Relaxed structures: Pm-3m NbIr3(110) on C2/m Al2O3(100)

3 cells of NbIr3(110) on 4 of Al2O3(100), with [1-10] along [001]; the film is strained by +2.0% and −0.4% in the plane and +0.0% along its normal. The learned potential PET-MAD placed the film on the substrate, for up to three pairs of terminations. DFT then relaxed up to 6 Å on each side of the interface, with the rest of the substrate held and the rest of the film rigid, and the same atoms of each slab alone.

The interface (64 Al, 45 Ir, 15 Nb and 96 O atoms), relaxed in r2SCAN+rVV10:
220
Lattice="0 5.6097 0 -11.6114 0 0 0 0 50.4" pbc="T T F"
O -10.16 1.139 7.58
O -7.257 1.139 7.58
O -4.354 1.139 7.58
O -1.451 1.139 7.58
O -10.161 4.311 7.605
O -7.258 4.311 7.605
O -4.355 4.311 7.605
O -1.452 4.311 7.605
Al -8.708 5.534 7.839
Al -5.805 5.534 7.839
Al -2.902 5.534 7.839
Al 0 5.534 7.839
Al -10.159 2.719 8.419
Al -7.256 2.719 8.419
Al -4.354 2.719 8.419
Al -1.451 2.719 8.419
O -8.708 2.703 9.434
O -5.805 2.703 9.434
O -2.902 2.703 9.434
O 0.001 2.703 9.434
O -8.708 5.559 9.658
O -5.805 5.559 9.658
O -2.902 5.559 9.658
O 0.001 5.559 9.658
Al -10.159 5.522 10.624
Al -7.256 5.522 10.624
Al -4.354 5.522 10.624
Al -1.451 5.522 10.624
Al -8.708 2.798 11.315
Al -5.805 2.798 11.315
Al -2.902 2.798 11.315
Al 0.001 2.798 11.315
O -10.159 3.965 11.408
O -7.256 3.965 11.408
O -4.354 3.965 11.408
O -1.451 3.965 11.408
O -10.159 1.454 11.513
O -7.256 1.454 11.513
O -4.353 1.454 11.513
O -1.451 1.454 11.513
O -8.709 2.636 13.261
O -5.806 2.636 13.261
O -2.903 2.636 13.261
O 0 2.636 13.261
O -8.709 0.106 13.389
O -5.806 0.106 13.389
O -2.903 0.106 13.389
O 0 0.106 13.389
Al -10.16 1.284 13.431
Al -7.257 1.284 13.431
Al -4.354 1.284 13.431
Al -1.451 1.284 13.431
Al -8.709 4.162 14.2
Al -5.806 4.162 14.2
Al -2.903 4.162 14.2
Al 0 4.162 14.2
O -10.16 4.113 15.181
O -7.257 4.113 15.181
O -4.354 4.113 15.181
O -1.451 4.113 15.181
O -10.16 1.406 15.29
O -7.257 1.406 15.29
O -4.354 1.406 15.29
O -1.451 1.406 15.29
Al -8.709 1.357 16.272
Al -5.806 1.357 16.272
Al -2.903 1.357 16.272
Al 0 1.357 16.272
Al -10.16 4.235 17.04
Al -7.257 4.235 17.04
Al -4.354 4.235 17.04
Al -1.451 4.235 17.04
O -8.709 5.413 17.082
O -5.806 5.413 17.082
O -2.903 5.413 17.082
O 0 5.413 17.082
O -8.709 2.883 17.21
O -5.806 2.883 17.21
O -2.903 2.883 17.21
O 0 2.883 17.21
O -10.16 4.061 18.963
O -7.257 4.061 18.963
O -4.354 4.061 18.963
O -1.451 4.061 18.963
O -10.16 1.531 19.091
O -7.257 1.531 19.091
O -4.354 1.531 19.091
O -1.451 1.531 19.091
Al -8.709 2.709 19.133
Al -5.806 2.709 19.133
Al -2.903 2.709 19.133
Al 0 2.709 19.133
Al -10.16 5.587 19.901
Al -7.257 5.587 19.901
Al -4.354 5.587 19.901
Al -1.451 5.587 19.901
O -8.709 5.538 20.883
O -5.806 5.538 20.883
O -2.903 5.538 20.883
O 0 5.538 20.883
O -8.709 2.831 20.992
O -5.806 2.831 20.992
O -2.903 2.831 20.992
O 0 2.831 20.992
Al -10.16 2.782 21.974
Al -7.257 2.782 21.974
Al -4.354 2.782 21.974
Al -1.451 2.782 21.974
Al -8.709 0.05 22.742
Al -5.806 0.05 22.742
Al -2.903 0.05 22.742
Al 0 0.05 22.742
O -10.16 1.228 22.784
O -7.257 1.228 22.784
O -4.354 1.228 22.784
O -1.451 1.228 22.784
O -10.16 4.308 22.912
O -7.257 4.308 22.912
O -4.354 4.308 22.912
O -1.451 4.308 22.912
O -8.708 5.482 24.67
O -5.795 5.483 24.667
O -2.902 5.489 24.686
O -0.01 5.483 24.667
O -5.796 2.95 24.777
O -0.008 2.95 24.776
O -8.708 2.952 24.785
O -2.902 2.953 24.814
Al -10.161 4.125 24.839
Al -7.255 4.125 24.839
Al -4.357 4.13 24.838
Al -1.447 4.13 24.839
Al -8.707 1.402 25.607
Al -5.793 1.403 25.6
Al -2.902 1.403 25.642
Al -0.012 1.403 25.599
O -10.175 1.371 26.564
O -7.241 1.371 26.566
O -4.362 1.374 26.62
O -1.442 1.375 26.621
O -10.173 4.231 26.693
O -7.243 4.231 26.693
O -4.369 4.233 26.709
O -1.435 4.232 26.709
Al -11.599 4.21 27.704
Al -8.708 4.21 27.671
Al -5.816 4.21 27.702
Al -2.902 4.208 27.654
Al -10.111 1.398 28.424
Al -7.306 1.398 28.429
O -2.903 0.141 28.521
O -8.709 0.15 28.484
Al -4.376 1.398 28.508
Al -1.426 1.398 28.511
O -8.709 2.645 28.451
O -2.903 2.656 28.502
O -11.6 0.139 28.587
O -5.812 0.139 28.585
O -11.6 2.658 28.563
O -5.813 2.658 28.562
Ir -2.884 0.017 30.725
Ir -10.66 2.812 30.713
Ir -6.718 2.809 30.714
Ir -2.884 2.776 30.721
Ir -10.659 5.592 30.713
Ir -6.719 5.594 30.714
Nb -8.688 1.399 31.924
Nb -4.807 1.397 31.931
Nb -0.96 1.397 31.932
Ir -8.689 4.203 31.99
Ir -4.804 4.202 32.045
Ir -0.962 4.202 32.043
Ir -10.62 2.801 33.373
Ir -6.757 2.801 33.373
Ir -2.883 2.806 33.372
Ir -10.62 5.604 33.374
Ir -6.758 5.604 33.374
Ir -2.883 5.599 33.374
Ir -8.689 1.397 34.722
Ir -4.822 1.397 34.732
Ir -0.944 1.397 34.731
Nb -8.688 4.202 34.693
Nb -4.818 4.202 34.707
Nb -0.948 4.202 34.707
Ir -10.624 2.8 36.096
Ir -6.753 2.8 36.096
Ir -2.883 2.8 36.096
Ir -10.624 5.604 36.096
Ir -6.753 5.604 36.096
Ir -2.883 5.604 36.096
Nb -8.688 1.397 37.47
Nb -4.818 1.397 37.47
Nb -0.948 1.397 37.47
Ir -8.688 4.202 37.47
Ir -4.818 4.202 37.47
Ir -0.948 4.202 37.47
Ir -10.623 2.796 38.844
Ir -6.753 2.796 38.844
Ir -2.882 2.796 38.844
Ir -10.623 5.603 38.847
Ir -6.753 5.603 38.847
Ir -2.882 5.603 38.847
Ir -8.69 1.394 40.228
Ir -4.819 1.394 40.228
Ir -0.949 1.394 40.228
Nb -8.689 4.202 40.217
Nb -4.818 4.202 40.217
Nb -0.948 4.202 40.217
Ir -10.624 0.01 41.663
Ir -6.753 0.01 41.663
Ir -2.883 0.01 41.663
Ir -10.624 2.776 41.665
Ir -6.753 2.776 41.665
Ir -2.883 2.776 41.665
Nb -8.687 1.399 42.809
Nb -4.817 1.399 42.809
Nb -0.946 1.399 42.809
Ir -8.688 4.195 42.805
Ir -4.817 4.195 42.805
Ir -0.947 4.195 42.805

The strained slab of Pm-3m NbIr3(110) alone (45 Ir and 15 Nb atoms), relaxed in r2SCAN+rVV10:
60
Lattice="0 5.6097 0 -11.6114 0 0 0 0 25.6" pbc="T T F"
Ir -10.616 0.019 6.771
Ir -6.745 0.02 6.771
Ir -2.875 0.019 6.771
Ir -10.616 2.765 6.771
Ir -6.746 2.765 6.771
Ir -2.875 2.765 6.771
Nb -8.681 1.392 7.939
Nb -4.81 1.392 7.939
Nb -0.94 1.392 7.939
Ir -8.681 4.197 8.039
Ir -4.81 4.197 8.039
Ir -0.94 4.197 8.039
Ir -10.616 2.806 9.415
Ir -6.746 2.806 9.415
Ir -2.875 2.806 9.415
Ir -10.616 5.588 9.414
Ir -6.746 5.588 9.414
Ir -2.875 5.588 9.415
Nb -8.681 4.197 10.738
Nb -4.81 4.197 10.738
Nb -0.94 4.197 10.738
Ir -8.681 1.391 10.765
Ir -4.811 1.391 10.765
Ir -0.94 1.391 10.765
Ir -10.616 2.794 12.12
Ir -6.746 2.794 12.12
Ir -2.875 2.794 12.12
Ir -10.616 5.599 12.12
Ir -6.746 5.599 12.12
Ir -2.875 5.599 12.12
Nb -8.681 1.391 13.494
Nb -4.811 1.391 13.494
Nb -0.94 1.391 13.494
Ir -8.681 4.196 13.494
Ir -4.811 4.196 13.494
Ir -0.94 4.196 13.494
Ir -10.615 2.79 14.868
Ir -6.745 2.79 14.868
Ir -2.874 2.79 14.868
Ir -10.616 5.598 14.87
Ir -6.745 5.598 14.87
Ir -2.875 5.598 14.87
Nb -8.681 4.196 16.24
Nb -4.811 4.196 16.24
Nb -0.94 4.196 16.24
Ir -8.682 1.389 16.251
Ir -4.812 1.389 16.251
Ir -0.941 1.389 16.251
Ir -10.616 0.004 17.686
Ir -6.746 0.004 17.686
Ir -2.875 0.004 17.686
Ir -10.616 2.771 17.688
Ir -6.746 2.771 17.688
Ir -2.875 2.771 17.688
Nb -8.68 1.393 18.833
Nb -4.809 1.393 18.833
Nb -0.939 1.393 18.833
Ir -8.68 4.189 18.829
Ir -4.81 4.189 18.829
Ir -0.939 4.189 18.829

The interface (64 Al, 45 Ir, 15 Nb and 96 O atoms), relaxed in r2SCAN+rVV10:
220
Lattice="0 5.6097 0 -11.6114 0 0 0 0 50.4" pbc="T T F"
O -10.16 1.139 7.56
O -7.257 1.139 7.56
O -4.354 1.139 7.56
O -1.451 1.139 7.56
O -10.161 4.311 7.584
O -7.258 4.311 7.584
O -4.355 4.311 7.584
O -1.452 4.311 7.584
Al -8.708 5.534 7.818
Al -5.805 5.534 7.818
Al -2.902 5.534 7.818
Al 0 5.534 7.818
Al -10.159 2.719 8.398
Al -7.256 2.719 8.398
Al -4.354 2.719 8.398
Al -1.451 2.719 8.398
O -8.708 2.703 9.413
O -5.805 2.703 9.413
O -2.902 2.703 9.413
O 0.001 2.703 9.413
O -8.708 5.559 9.637
O -5.805 5.559 9.637
O -2.902 5.559 9.637
O 0.001 5.559 9.637
Al -10.159 5.522 10.604
Al -7.256 5.522 10.604
Al -4.354 5.522 10.604
Al -1.451 5.522 10.604
Al -8.708 2.798 11.295
Al -5.805 2.798 11.295
Al -2.902 2.798 11.295
Al 0.001 2.798 11.295
O -10.159 3.965 11.387
O -7.256 3.965 11.387
O -4.354 3.965 11.387
O -1.451 3.965 11.387
O -10.159 1.454 11.493
O -7.256 1.454 11.493
O -4.353 1.454 11.493
O -1.451 1.454 11.493
O -8.709 2.636 13.241
O -5.806 2.636 13.241
O -2.903 2.636 13.241
O 0 2.636 13.241
O -8.709 0.106 13.369
O -5.806 0.106 13.369
O -2.903 0.106 13.369
O 0 0.106 13.369
Al -10.16 1.284 13.411
Al -7.257 1.284 13.411
Al -4.354 1.284 13.411
Al -1.451 1.284 13.411
Al -8.709 4.162 14.179
Al -5.806 4.162 14.179
Al -2.903 4.162 14.179
Al 0 4.162 14.179
O -10.16 4.113 15.161
O -7.257 4.113 15.161
O -4.354 4.113 15.161
O -1.451 4.113 15.161
O -10.16 1.406 15.269
O -7.257 1.406 15.269
O -4.354 1.406 15.269
O -1.451 1.406 15.269
Al -8.709 1.357 16.251
Al -5.806 1.357 16.251
Al -2.903 1.357 16.251
Al 0 1.357 16.251
Al -10.16 4.235 17.019
Al -7.257 4.235 17.019
Al -4.354 4.235 17.019
Al -1.451 4.235 17.019
O -8.709 5.413 17.061
O -5.806 5.413 17.061
O -2.903 5.413 17.061
O 0 5.413 17.061
O -8.709 2.883 17.189
O -5.806 2.883 17.189
O -2.903 2.883 17.189
O 0 2.883 17.189
O -10.16 4.061 18.943
O -7.257 4.061 18.943
O -4.354 4.061 18.943
O -1.451 4.061 18.943
O -10.16 1.531 19.071
O -7.257 1.531 19.071
O -4.354 1.531 19.071
O -1.451 1.531 19.071
Al -8.709 2.709 19.113
Al -5.806 2.709 19.113
Al -2.903 2.709 19.113
Al 0 2.709 19.113
Al -10.16 5.587 19.881
Al -7.257 5.587 19.881
Al -4.354 5.587 19.881
Al -1.451 5.587 19.881
O -8.709 5.538 20.862
O -5.806 5.538 20.862
O -2.903 5.538 20.862
O 0 5.538 20.862
O -8.709 2.831 20.971
O -5.806 2.831 20.971
O -2.903 2.831 20.971
O 0 2.831 20.971
Al -10.16 2.782 21.953
Al -7.257 2.782 21.953
Al -4.354 2.782 21.953
Al -1.451 2.782 21.953
Al -8.709 0.05 22.721
Al -5.806 0.05 22.721
Al -2.903 0.05 22.721
Al 0 0.05 22.721
O -10.16 1.228 22.763
O -7.257 1.228 22.763
O -4.354 1.228 22.763
O -1.451 1.228 22.763
O -10.16 4.308 22.891
O -7.257 4.308 22.891
O -4.354 4.308 22.891
O -1.451 4.308 22.891
O -5.814 5.49 24.641
O -2.893 5.49 24.641
O -8.709 5.484 24.651
O 0 5.485 24.653
O -11.608 2.949 24.811
O -8.712 2.95 24.806
O -5.814 2.966 24.772
O -2.892 2.965 24.773
Al -10.16 4.133 24.822
Al -7.259 4.139 24.821
Al -4.353 4.138 24.817
Al -1.449 4.139 24.822
Al -8.708 1.391 25.613
Al -5.818 1.411 25.57
Al -2.887 1.41 25.571
Al 0.001 1.39 25.62
O -4.352 1.367 26.514
O -10.157 1.3 26.599
O -7.25 1.342 26.586
O -1.459 1.338 26.594
O -10.158 4.259 26.691
O -7.257 4.272 26.691
O -4.352 4.289 26.664
O -1.452 4.272 26.694
Al -8.706 4.19 27.662
Al 0 4.186 27.658
Al -5.794 4.275 27.665
Al -2.915 4.272 27.669
Al -4.357 1.508 28.339
O -11.57 2.597 28.409
O -8.747 2.603 28.42
O -5.792 2.686 28.394
O -2.914 2.683 28.408
Al -10.155 1.392 28.473
Al -7.19 1.489 28.463
Al -1.513 1.486 28.476
O -5.739 0.171 28.62
O -2.974 0.167 28.63
O -8.682 0.08 28.656
O -0.016 0.074 28.656
Ir -8.117 2.66 30.782
Ir -4.318 2.691 30.785
Ir -0.504 2.655 30.788
Nb -8.188 5.44 30.795
Nb -0.436 5.435 30.8
Nb -4.313 5.473 30.755
Ir -10.117 1.242 31.883
Ir -10.117 4.063 31.943
Ir -6.227 1.254 31.978
Ir -2.4 1.253 31.973
Ir -6.235 4.083 31.985
Ir -2.392 4.082 31.98
Nb -4.311 2.649 33.434
Nb -8.192 2.656 33.398
Nb -0.433 2.658 33.396
Ir -8.185 5.472 33.411
Ir -4.313 5.466 33.396
Ir -0.44 5.473 33.414
Ir -10.118 1.259 34.761
Ir -6.248 1.258 34.766
Ir -2.376 1.258 34.765
Ir -10.118 4.063 34.764
Ir -6.249 4.057 34.769
Ir -2.376 4.058 34.769
Ir -8.183 2.658 36.15
Ir -4.312 2.658 36.15
Ir -0.442 2.658 36.15
Nb -8.183 5.463 36.15
Nb -4.312 5.463 36.15
Nb -0.442 5.463 36.15
Ir -10.118 1.255 37.524
Ir -6.247 1.255 37.524
Ir -2.377 1.255 37.524
Ir -10.118 4.06 37.524
Ir -6.247 4.06 37.524
Ir -2.377 4.06 37.524
Nb -8.182 2.66 38.918
Nb -4.312 2.66 38.918
Nb -0.441 2.66 38.918
Ir -8.182 5.463 38.883
Ir -4.312 5.463 38.883
Ir -0.441 5.463 38.883
Ir -10.119 4.061 40.249
Ir -6.248 4.061 40.249
Ir -2.378 4.061 40.249
Ir -10.117 1.251 40.25
Ir -6.246 1.251 40.25
Ir -2.376 1.251 40.25
Ir -8.18 2.658 41.606
Ir -4.31 2.658 41.606
Ir -0.439 2.658 41.606
Nb -8.182 5.468 41.725
Nb -4.311 5.468 41.725
Nb -0.441 5.468 41.725
Ir -10.117 1.238 42.878
Ir -6.247 1.238 42.878
Ir -2.376 1.238 42.878
Ir -10.115 4.079 42.876
Ir -6.245 4.079 42.876
Ir -2.374 4.079 42.876

The strained slab of Pm-3m NbIr3(110) alone (45 Ir and 15 Nb atoms), relaxed in r2SCAN+rVV10:
60
Lattice="0 5.6097 0 -11.6114 0 0 0 0 25.6" pbc="T T F"
Ir -8.163 2.636 6.759
Ir -4.293 2.636 6.759
Ir -0.422 2.637 6.759
Nb -8.163 5.443 6.788
Nb -4.293 5.444 6.788
Nb -0.422 5.442 6.788
Ir -10.099 1.23 7.898
Ir -6.228 1.229 7.898
Ir -2.358 1.229 7.897
Ir -10.098 4.04 7.899
Ir -6.228 4.04 7.899
Ir -2.358 4.04 7.898
Ir -8.163 5.439 9.334
Ir -4.293 5.439 9.334
Ir -0.422 5.44 9.334
Nb -8.163 2.637 9.373
Nb -4.292 2.637 9.373
Nb -0.422 2.638 9.373
Ir -10.098 1.236 10.723
Ir -6.228 1.236 10.723
Ir -2.357 1.236 10.723
Ir -10.098 4.036 10.723
Ir -6.228 4.036 10.723
Ir -2.357 4.036 10.723
Ir -8.163 2.636 12.106
Ir -4.292 2.636 12.106
Ir -0.422 2.636 12.106
Nb -8.163 5.441 12.106
Nb -4.292 5.441 12.106
Nb -0.422 5.441 12.106
Ir -10.098 1.234 13.48
Ir -6.228 1.234 13.48
Ir -2.357 1.234 13.48
Ir -10.098 4.039 13.48
Ir -6.228 4.039 13.48
Ir -2.357 4.039 13.48
Ir -8.163 5.442 14.839
Ir -4.292 5.442 14.839
Ir -0.422 5.442 14.839
Nb -8.163 2.639 14.875
Nb -4.292 2.639 14.875
Nb -0.422 2.639 14.875
Ir -10.097 1.23 16.207
Ir -6.227 1.23 16.207
Ir -2.356 1.23 16.207
Ir -10.099 4.04 16.205
Ir -6.228 4.04 16.205
Ir -2.358 4.04 16.205
Ir -8.161 2.637 17.563
Ir -4.29 2.637 17.563
Ir -0.42 2.637 17.563
Nb -8.162 5.447 17.682
Nb -4.291 5.447 17.682
Nb -0.421 5.447 17.682
Ir -10.097 1.217 18.835
Ir -6.227 1.217 18.835
Ir -2.356 1.217 18.835
Ir -10.096 4.058 18.832
Ir -6.225 4.058 18.832
Ir -2.355 4.058 18.832
